Relaxed point defects in NiSnO3 (R-3)

Each is one defect in a periodic cell, named by the atoms that it adds and removes. Nearby atoms may have rearranged, and its site needn't be the most stable one. Unless it was free, the lattice is the bulk crystal's, which may come from another functional.

One Ni vacancy (Ni15O48Sn16, net moment 4 μB), relaxed in r2SCAN+U:
79
Lattice="5.257 -9.1053 0 -15.7709 9.1053 0 5.257 -3.0351 -9.3251" pbc="T T T"
Sn 5.273 -9.107 -9.004
Sn 2.639 -4.531 -8.994
Sn -5.217 -0.007 -9.002
Sn -7.907 4.54 -9.024
O 3.667 -6.065 -8.162
O 0.795 -4.708 -8.162
O -1.819 -2.895 -8.195
O -7.078 -0.136 -8.192
O -4.459 1.674 -8.165
O -6.817 3.037 -8.173
O -9.679 4.278 -8.183
O 6.043 -7.477 -8.14
O 3.287 -2.799 -8.115
O 1.083 -1.502 -8.089
O -4.058 -1.445 -8.12
O -1.82 -0.19 -8.1
Ni -0.008 -3.058 -7.254
Ni -7.875 1.525 -7.27
Ni 2.628 -7.576 -7.243
Ni -2.641 -1.52 -6.788
Ni 2.626 -1.521 -6.784
Ni 0 -6.07 -6.719
Ni 5.261 -6.022 -6.725
O 7.104 -9.029 -5.852
O -0.879 -1.664 -5.851
O 4.203 -7.601 -5.808
O 1.835 -6.223 -5.793
O 4.417 -4.487 -5.766
O -0.801 -4.402 -5.8
O 1.546 -3.044 -5.805
O -3.547 -2.949 -5.782
O -6.207 -1.56 -5.789
O -3.445 0.157 -5.819
O -6.32 1.523 -5.806
O -8.655 2.881 -5.803
Sn -0.017 -0.012 -4.96
Sn 2.624 -4.562 -4.916
Sn -2.634 -4.533 -4.929
Sn -5.282 0.012 -4.932
Sn -10.54 6.082 -4.601
Sn -0.005 -3.059 -4.361
Sn -7.884 1.535 -4.369
Sn -2.636 1.507 -4.366
O -4.521 -1.395 -3.559
O -9.479 4.611 -3.559
O 3.389 -5.961 -3.455
O 1.045 -4.555 -3.491
O -1.803 -3.193 -3.461
O 0.762 -1.375 -3.541
O -1.583 -0.002 -3.507
O -6.854 0.054 -3.465
O -9.721 1.351 -3.54
O -4.466 1.357 -3.495
O -7.107 3.191 -3.487
O -12.323 5.913 -3.535
Ni -2.657 -1.525 -2.603
Ni -5.256 3.033 -2.58
Ni -10.501 3.062 -2.619
Ni -13.127 7.567 -2.619
Ni 2.65 -4.55 -2.051
Ni -5.259 -0.02 -2.058
Ni 0.002 -0.013 -2.055
Ni -2.631 -4.533 -2.048
O 1.834 -2.892 -1.19
O -8.672 -0.155 -1.157
O -3.409 -0.14 -1.153
O -8.915 3.023 -1.159
O 4.518 -7.452 -1.111
O 1.578 -6.087 -1.126
O -0.786 -4.711 -1.103
O -3.419 -2.86 -1.136
O -6.316 -1.528 -1.143
O -1.06 -1.503 -1.114
O -6.017 1.672 -1.107
O -11.266 4.387 -1.139
Sn 2.659 -7.583 -0.315
Sn -5.254 -3.033 -0.296
Sn 0.014 -3.03 -0.268
Sn -7.871 1.498 -0.319
